Relaxed surfaces of NiMn3Mg4O8 (C222)

Miller indices refer to the conventional cell with roughly a = 8.6 Å, b = 6.1 Å, c = 6.1 Å. A slab's termination, or an adsorbate's site, needn't be the most stable one. Unless it was free, the lattice is the bulk crystal's, which may come from another functional.

A (011) slab (24 Mg, 18 Mn, 6 Ni and 48 O atoms), relaxed in r2SCAN+U with the first 32 atoms held:
96
Lattice="8.5935 0 0 -0.018 8.6139 0 0 0 25.1655" pbc="T T F"
Mg 0.009 0.018 11.507
Mn 4.315 0.018 11.516
O 0 2.184 11.504
Mn 2.138 2.185 11.502
O 4.293 2.238 11.504
Mn 6.445 2.158 11.492
Ni -0.006 4.325 11.501
Mg 4.301 4.325 11.512
O 6.441 4.404 11.457
O 4.29 6.412 11.499
O -0.008 6.466 11.503
Mg 2.124 6.48 11.518
Mg 6.451 6.477 11.487
O 6.49 8.548 11.509
O 2.089 8.553 11.504
O 2.15 4.409 11.56
Ni 2.153 0.022 13.65
O 0.007 0.101 13.605
O 6.449 2.11 13.648
Mg 0.017 2.175 13.636
Mn -0.007 6.469 13.641
Mg 6.461 0.022 13.66
O 4.309 0.107 13.709
O 2.151 2.163 13.651
Mg 4.283 2.177 13.666
O 0.055 4.245 13.657
Mg 2.15 4.329 13.656
O 4.248 4.25 13.652
Mn 6.456 4.329 13.665
O 2.141 6.495 13.652
Mn 4.279 6.496 13.651
O 6.434 6.549 13.653
Mn 2.158 2.17 7.147
O 4.295 2.174 7.223
Mn 6.424 2.193 7.167
O 8.588 2.228 7.206
O 2.155 4.382 7.198
O -0.01 6.418 7.155
O 4.29 6.457 7.18
Mn -0.01 8.607 7.201
O 2.187 8.556 7.23
O 6.388 8.561 7.229
Ni 4.299 4.343 7.308
Mg 8.583 4.336 7.277
O 6.431 4.383 7.27
Mg 2.162 6.459 7.256
Mg 6.414 6.458 7.278
Mg 4.292 8.609 7.284
Ni 6.453 0.023 9.349
O 4.3 0.088 9.331
O 2.147 2.105 9.333
Mg 4.31 2.162 9.338
O 6.446 2.156 9.337
Mn 4.287 6.463 9.346
Mn 8.574 6.497 9.343
Mg 2.152 0.026 9.352
O 0.009 0.094 9.398
Mg 8.577 2.162 9.351
O 4.354 4.237 9.384
O 8.536 4.247 9.367
Mn 2.146 4.306 9.377
Mg 6.447 4.307 9.365
O 2.135 6.541 9.368
O 6.436 6.482 9.366
Mn 0.028 0.016 15.805
Mg 4.306 0.012 15.797
O 0.001 2.248 15.788
Mn 2.152 2.177 15.801
O 4.3 2.189 15.789
Mn 6.44 2.198 15.797
Mg 0.016 4.346 15.82
Ni 4.288 4.344 15.805
O 2.148 4.409 15.766
O 6.45 4.414 15.835
O -0.003 6.426 15.814
Mg 2.159 6.48 15.803
O 4.29 6.477 15.82
Mg 6.424 6.485 15.817
O 2.2 8.562 15.794
O 6.385 8.562 15.778
Mg 2.175 0.048 17.89
O 4.317 0.092 17.892
Ni 6.442 0.058 17.85
Mg 4.325 2.17 17.874
Mg 8.574 2.176 17.902
O 4.349 4.273 17.931
Mg 6.444 4.323 17.88
O 8.552 4.274 17.934
O 6.439 6.504 17.933
O 0.002 0.103 17.972
O 2.159 2.132 17.995
O 6.447 2.172 17.976
Mn 2.164 4.328 17.977
Mn 4.304 6.503 17.986
Mn 8.567 6.521 17.997
O 2.14 6.555 17.951

A (201) slab (24 Mg, 18 Mn, 6 Ni and 48 O atoms), relaxed in r2SCAN+U:
96
Lattice="6.0789 0 0 0 14.8714 0 0 0 26.4543" pbc="T T F"
O 4.497 5.857 7.328
Ni 3.148 4.838 8.147
Mg 5.926 4.83 8.082
O 0.022 0.954 8.171
O 2.861 8.537 8.222
Mg 4.324 7.292 8.649
O 1.478 3.863 8.815
Mn 4.657 14.791 8.838
O 4.567 3.623 8.941
Mn 1.474 7.501 8.895
Mg 1.411 14.761 8.982
O 4.788 10.955 9.074
Mg 0.027 2.395 9.54
O 0.044 6.286 9.628
Mg 3.276 9.844 9.579
O 3.08 13.793 9.635
Mn 3.065 2.492 9.747
O 2.969 6.158 9.779
Mn 0.033 9.869 9.796
O 0.047 13.62 9.865
Mg 4.596 12.374 10.423
O 1.572 1.222 10.53
Mg 1.499 4.964 10.585
Mn 4.562 4.971 10.642
O 4.557 8.533 10.575
Mn 1.517 12.419 10.601
O 4.601 1.245 10.691
O 1.46 8.711 10.686
O 2.976 11.133 11.283
O 0.017 3.707 11.417
Ni 3.077 0.017 11.454
Mg 6.071 0.003 11.505
O 3.036 3.749 11.541
Mg 3.032 7.437 11.474
Ni 6.043 7.425 11.479
O 0.041 11.16 11.569
O 1.541 6.192 12.283
Mn 4.529 9.929 12.344
O 4.593 13.589 12.252
Mn 1.503 2.49 12.362
Mg 4.585 2.468 12.352
O 4.531 6.253 12.402
Mg 1.511 9.905 12.359
O 1.509 13.702 12.38
O 0.012 1.238 13.222
O 3.052 1.245 13.232
Mg 3.038 4.957 13.244
O 3.013 8.695 13.194
Mn 3.079 12.404 13.192
Mg 6.078 12.398 13.21
Mn 0.039 4.951 13.262
O 6.052 8.66 13.26
Mg 1.546 0.016 14.102
O 4.549 3.653 14.074
Mn 1.49 7.427 14.11
Mg 4.55 7.45 14.095
O 1.492 11.103 14.052
Mn 4.542 14.865 14.092
O 1.553 3.766 14.202
O 4.58 11.163 14.171
Mg 3.032 2.48 14.949
O 3.08 6.195 14.885
O 6.076 13.607 14.913
Ni 0.037 2.467 15
Ni 3.003 9.93 14.975
Mg 6.071 9.918 14.98
O 3.056 13.648 15.037
O 6.015 6.222 15.171
O 1.561 1.239 15.762
O 4.499 8.644 15.768
Mn 1.522 12.384 15.812
O 4.612 1.262 15.924
Mn 4.556 4.936 15.853
O 1.517 8.822 15.879
Mg 4.538 12.391 15.869
Mg 1.556 4.982 16.031
O 3.086 3.735 16.588
Mn 3.072 7.486 16.658
O 6.008 11.197 16.675
Mn 0.025 14.864 16.707
O 0.04 3.562 16.819
O 3.083 11.069 16.826
Mg 3.066 0.089 16.914
Mg 0.236 7.511 16.875
O 1.749 6.4 17.38
Mg 4.45 2.594 17.472
O 1.527 13.732 17.512
Mn 1.618 2.564 17.616
Mn 4.513 9.854 17.559
O 4.517 13.493 17.639
Mg 1.284 10.063 17.806
O 5.9 8.818 18.232
O 3.062 1.53 18.283
Ni 0.109 12.517 18.308
Mg 2.886 12.525 18.372
O 1.457 11.499 19.126

A (100) slab (16 Mg, 12 Mn, 4 Ni and 32 O atoms), relaxed in r2SCAN+U with the first 32 atoms held:
64
Lattice="6.0741 0 0 0 6.0789 0 0 0 29.5446" pbc="T T F"
Mg 1.503 1.517 11.532
Mn 4.569 1.509 11.547
O 0.006 3.037 11.521
Mn 1.518 4.549 11.52
Mg 4.584 4.556 11.534
O 0.007 6.077 11.546
O 3.04 6.075 11.467
O 3.047 3.035 11.599
O 1.495 1.562 13.602
O 4.601 4.524 13.608
Mn 3.05 0.016 13.687
Mg 0.013 3.043 13.687
Mg 3.05 3.049 13.687
Ni 0.013 6.074 13.687
O 4.605 1.562 13.771
O 1.498 4.524 13.766
Mn 1.53 1.509 15.827
Mg 4.596 1.517 15.841
O 3.052 3.035 15.774
Mg 1.516 4.556 15.839
O 0.019 6.077 15.827
O 0.019 3.037 15.853
Mn 4.582 4.549 15.853
O 3.06 6.075 15.906
O 4.614 1.485 17.915
O 1.507 4.601 17.909
Mg 0.025 0.004 17.994
Mg 3.063 0.01 17.994
Ni 0.025 3.034 17.994
Mn 3.063 3.056 17.994
O 1.511 1.485 18.072
O 4.618 4.601 18.078
O 6.07 0.001 7.228
Mn 1.509 1.513 7.202
O 3.029 3.036 7.167
Mn 4.55 4.557 7.216
Mg 4.562 1.518 7.291
O 6.067 3.042 7.256
Mg 1.502 4.56 7.289
O 3.035 6.078 7.274
O 4.586 1.483 9.322
O 1.486 4.606 9.316
Mg 0 0.004 9.376
Mg 3.038 0.01 9.378
O 1.488 1.486 9.444
Ni 0 3.036 9.378
Mn 3.038 3.057 9.381
O 4.59 4.602 9.448
O 0.031 3.036 20.13
Mn 1.549 4.548 20.138
O 0.031 6.077 20.149
O 3.065 6.074 20.092
Mg 1.537 1.512 20.151
Mn 4.59 1.506 20.169
O 3.072 3.032 20.198
Mg 4.601 4.558 20.152
O 1.525 1.546 22.238
O 4.618 4.535 22.238
Ni 0.038 6.077 22.22
Mn 3.077 0.007 22.34
Mg 0.036 3.042 22.256
Mg 3.068 3.045 22.25
O 4.62 1.558 22.378
O 1.527 4.526 22.37

A (021) slab (32 Mg, 24 Mn, 8 Ni and 64 O atoms), relaxed in r2SCAN+U with the first 48 atoms held:
128
Lattice="8.6139 0 0 0.0359 13.5842 0 0 0 24.5725" pbc="T T F"
O 4.408 4.736 10.517
O 0.119 11.528 10.517
Mn 2.163 4.748 10.55
Mg 6.481 4.732 10.551
O 8.552 4.698 10.585
Mg 2.193 11.524 10.551
O 4.263 11.49 10.585
Mn 6.487 11.54 10.55
Mg 0.018 2.71 11.246
O 2.184 2.713 11.241
Ni 4.325 2.714 11.238
O 6.466 2.712 11.241
Ni 0.036 9.506 11.238
O 2.177 9.504 11.241
Mg 4.343 9.502 11.246
O 6.509 9.505 11.241
Mn 2.18 0.685 11.916
Mg 6.475 0.694 11.929
O 8.549 0.719 11.906
Mg 2.186 7.486 11.929
O 4.26 7.511 11.906
Mn 6.505 7.477 11.916
O 4.405 0.687 11.976
O 0.116 7.479 11.976
Mg 0.027 5.423 12.611
O 2.114 5.426 12.596
Mn 4.334 5.421 12.616
O 6.554 5.433 12.599
Mn 0.045 12.213 12.616
O 2.265 12.225 12.599
Mg 4.352 12.215 12.611
O 6.439 12.219 12.596
O 0.101 3.376 13.235
O 4.426 10.168 13.235
O 4.245 3.338 13.303
Mg 2.175 3.372 13.269
Mn 6.469 3.388 13.269
O 8.57 10.13 13.303
Mn 2.18 10.18 13.269
Mg 6.499 10.164 13.269
Mg 4.325 1.35 13.964
Ni 0.018 1.354 13.956
O 2.159 1.352 13.959
O 6.491 1.353 13.959
Mg 0.036 8.142 13.964
O 2.202 8.145 13.959
Ni 4.343 8.146 13.956
O 6.484 8.144 13.959
O 6.446 1.089 7.114
O 2.184 1.157 7.147
O 2.157 7.881 7.114
O 6.509 7.949 7.147
Mg 4.325 1.068 7.247
Mn 8.609 1.128 7.163
Mg 0.036 7.861 7.247
Mn 4.32 7.92 7.163
Mn 6.467 6.018 7.807
Mn 2.178 12.811 7.807
O 0.1 6.001 7.886
Mg 2.174 6.033 7.936
O 4.246 6.01 7.934
O 4.425 12.793 7.886
Mg 6.499 12.825 7.936
O 8.571 12.802 7.934
O 2.158 4.088 8.521
O 6.483 10.88 8.521
Ni 0.047 4.122 8.618
Mg 4.31 4.121 8.614
O 6.487 4.121 8.561
O 2.198 10.913 8.561
Ni 4.372 10.914 8.618
Mg 8.635 10.913 8.614
Mg 2.158 2.08 9.028
O 4.252 2.111 9.013
Mn 6.502 2.076 9.016
Mn 2.214 8.868 9.016
Mg 6.483 8.872 9.028
O 8.577 8.903 9.013
O 0.09 2.068 9.156
O 4.415 8.86 9.156
Mg 0.016 0.004 9.908
O 2.106 0.001 9.88
Mn 4.302 0.017 9.928
O 6.525 0.023 9.916
O 2.237 6.815 9.916
Mg 4.34 6.796 9.908
O 6.431 6.793 9.88
Mn 8.627 6.809 9.928
Mn 2.205 6.1 14.61
Mg 6.493 6.122 14.618
O 8.575 6.135 14.589
Mg 2.204 12.914 14.618
O 4.286 12.927 14.589
Mn 6.529 12.893 14.61
O 4.417 6.097 14.651
O 0.128 12.889 14.651
Mn 0.014 4.018 15.497
Mg 4.355 4.02 15.523
O 6.432 4.031 15.461
O 2.252 4.051 15.477
Mg 0.066 10.812 15.523
O 2.143 10.823 15.461
Mn 4.339 10.81 15.497
O 6.577 10.843 15.477
O 4.392 1.985 15.922
Mg 6.473 1.964 15.907
O 0.103 8.777 15.922
Mg 2.184 8.756 15.907
Mn 2.185 2.005 15.994
O 8.573 1.951 15.959
O 4.284 8.743 15.959
Mn 6.509 8.797 15.994
Ni 4.347 0.051 16.549
Ni 0.058 6.843 16.549
Mg 0.021 0.041 16.569
O 2.168 0.059 16.597
Mg 4.346 6.833 16.569
O 6.492 6.851 16.597
O 6.491 0.104 16.656
O 2.202 6.897 16.656
Mg 2.197 5.053 17.286
Mg 6.522 11.845 17.286
O 0.07 5.025 17.391
O 4.324 4.993 17.355
Mn 6.506 4.988 17.396
O 0.035 11.786 17.355
Mn 2.217 11.78 17.396
O 4.395 11.817 17.391
